Relaxed crystal structures

Sc2AuAl3 (Pmm2), relaxed in r2SCAN+rVV10:
{"group": "Pmm2", "cell": {"a": 3.21, "b": 4.441, "c": 7.683}, "sites": [["Sc", "1a", 0, 0, 0], ["Sc", "1b", 0, 0.5, 0.4945], ["Au", "1c", 0.5, 0, 0.6644], ["Al", "1c", 0.5, 0, 0.3331], ["Al", "1d", 0.5, 0.5, 0.1633], ["Al", "1d", 0.5, 0.5, 0.8277]]}

La2Au3Sb (Pmm2), relaxed in r2SCAN+rVV10:
{"group": "Pmm2", "cell": {"a": 3.956, "b": 4.594, "c": 8.352}, "sites": [["La", "1a", 0, 0, 0], ["La", "1b", 0, 0.5, 0.4803], ["Au", "1c", 0.5, 0, 0.326], ["Au", "1c", 0.5, 0, 0.6502], ["Au", "1d", 0.5, 0.5, 0.155], ["Sb", "1d", 0.5, 0.5, 0.8241]]}

La2AuIn3 (Pmm2), relaxed in r2SCAN+rVV10:
{"group": "Pmm2", "cell": {"a": 3.883, "b": 4.887, "c": 8.479}, "sites": [["La", "1a", 0, 0, 0], ["La", "1b", 0, 0.5, 0.4785], ["Au", "1c", 0.5, 0, 0.3195], ["In", "1c", 0.5, 0, 0.6477], ["In", "1d", 0.5, 0.5, 0.16], ["In", "1d", 0.5, 0.5, 0.8218]]}

Sr2Au3Sn (Pmm2), relaxed in r2SCAN+rVV10:
{"group": "Pmm2", "cell": {"a": 3.881, "b": 4.809, "c": 8.257}, "sites": [["Sr", "1a", 0, 0, 0], ["Sr", "1b", 0, 0.5, 0.4595], ["Au", "1c", 0.5, 0, 0.3174], ["Au", "1c", 0.5, 0, 0.6558], ["Au", "1d", 0.5, 0.5, 0.1391], ["Sn", "1d", 0.5, 0.5, 0.8036]]}

Sc2CuGa3 (Pmm2), relaxed in r2SCAN+rVV10:
{"group": "Pmm2", "cell": {"a": 3.249, "b": 4.234, "c": 7.334}, "sites": [["Sc", "1a", 0, 0, 0], ["Sc", "1b", 0, 0.5, 0.4949], ["Cu", "1c", 0.5, 0, 0.3269], ["Ga", "1c", 0.5, 0, 0.6531], ["Ga", "1d", 0.5, 0.5, 0.1733], ["Ga", "1d", 0.5, 0.5, 0.8332]]}

LaGa2 (P6/mmm), relaxed in r2SCAN+rVV10:
{"group": "P6/mmm", "cell": {"a": 4.283, "c": 4.462}, "sites": [["La", "1a", 0, 0, 0], ["Ga", "2d", "1/3", "2/3", 0.5]]}

LaZnGa (P63/mmc), relaxed in r2SCAN+rVV10:
{"group": "P6_3/mmc", "cell": {"a": 4.481, "c": 7.971}, "sites": [["La", "2a", 0, 0, 0], ["Zn", "2c", "1/3", "2/3", 0.25], ["Ga", "2d", "1/3", "2/3", 0.75]]}

LaZnGa (P63mc), relaxed in r2SCAN+rVV10:
{"group": "P6_3mc", "cell": {"a": 4.526, "c": 7.718}, "sites": [["La", "2a", 0, 0, 0], ["Zn", "2b", "1/3", "2/3", 0.2204], ["Ga", "2b", "1/3", "2/3", 0.782]]}

LaGa2 (P6/mmm), relaxed in PBEsol:
{"group": "P6/mmm", "cell": {"a": 4.275, "c": 4.375}, "sites": [["La", "1a", 0, 0, 0], ["Ga", "2d", "1/3", "2/3", 0.5]]}
